Relaxed surfaces of Tl2HgGeS4 (I-42m)

Miller indices refer to the conventional cell with roughly a = 7.9 Å, c = 6.7 Å. A slab's termination, or an adsorbate's site, needn't be the most stable one. Unless it was free, the lattice is the bulk crystal's, which may come from another functional.

A (110) slab (3 Ge, 3 Hg, 12 S and 6 Tl atoms), relaxed in r2SCAN+rVV10 with the first 12 atoms held:
24
Lattice="6.3096 0 0 -2.9154 5.5957 0 0 0 30.5842" pbc="T T F"
S 0.716 1.18 11.643
Tl 4.003 1.399 12.595
Tl -0.609 4.197 12.595
S 2.413 3.978 13.547
Hg 0 0 15.292
S 2.474 0.712 15.292
S -0.511 2.523 15.292
Ge 1.697 2.798 15.292
S 2.413 3.978 17.038
Tl 4.003 1.399 17.989
Tl -0.609 4.197 17.989
S 0.716 1.18 18.941
Tl -0.317 4.176 7.562
S 0.567 1.115 8.075
Hg 2.356 2.167 9.322
S 4.195 3.604 9.853
S 1.07 5.352 9.893
Ge 6.155 0.078 9.951
Ge 6.155 0.078 20.633
S 4.195 3.604 20.732
S 1.07 5.352 20.691
Hg 2.356 2.167 21.262
S 0.567 1.115 22.509
Tl -0.317 4.176 23.022

A (100) slab (3 Ge, 3 Hg, 12 S and 6 Tl atoms), relaxed in r2SCAN+rVV10 with the first 8 atoms held:
24
Lattice="6.5446 0 0 0 7.6293 0 0 0 24.4979" pbc="T T F"
S 1.38 2.58 11.015
S 5.164 5.049 11.015
Tl 0 0 12.249
Tl 3.272 0 12.249
Ge 0 3.815 12.249
Hg 3.272 3.815 12.249
S 5.164 2.58 13.483
S 1.38 5.049 13.483
S 1.973 1.274 7.19
S 4.571 6.355 7.19
Hg 0 0 7.607
Ge 3.272 0 8.519
Tl 0 3.815 8.541
Tl 3.272 3.815 8.634
S 4.684 1.254 9.668
S 1.86 6.376 9.668
S 1.86 1.254 14.83
S 4.684 6.376 14.83
Tl 3.272 3.815 15.864
Ge 3.272 0 15.979
Tl 0 3.815 15.957
Hg 0 0 16.89
S 4.571 1.274 17.308
S 1.973 6.355 17.308

A (110) slab (4 Ge, 4 Hg, 16 S and 8 Tl atoms), relaxed in r2SCAN+rVV10 with the first 12 atoms held:
32
Lattice="6.3096 0 0 -2.9154 5.5957 0 0 0 35.979" pbc="T T F"
Hg 0 0 15.292
S 2.474 0.712 15.292
S -0.511 2.523 15.292
Ge 1.697 2.798 15.292
S 2.413 3.978 17.038
Tl 4.003 1.399 17.989
Tl -0.609 4.197 17.989
S 0.716 1.18 18.941
Ge 0 0 20.687
Hg 1.697 2.798 20.687
S 4.171 3.51 20.687
S 1.186 5.321 20.687
Tl -0.372 4.153 7.448
S 0.517 1.099 7.907
Hg 2.291 2.124 9.261
S 4.126 3.605 9.737
Ge 6.085 0.073 9.772
S 1.001 5.353 9.804
S 0.677 1.219 11.422
Tl -0.534 4.139 12.413
Tl 4.014 1.384 12.65
S 2.416 3.961 13.522
S 0.719 1.163 22.457
Tl -0.598 4.182 23.329
Tl 4.078 1.341 23.566
S 2.375 4.017 24.557
S 2.429 0.807 26.242
S -0.696 2.555 26.175
Ge 1.472 2.871 26.207
Hg -2.321 4.922 26.718
S 2.214 3.897 28.072
Tl 4.24 1.356 28.531
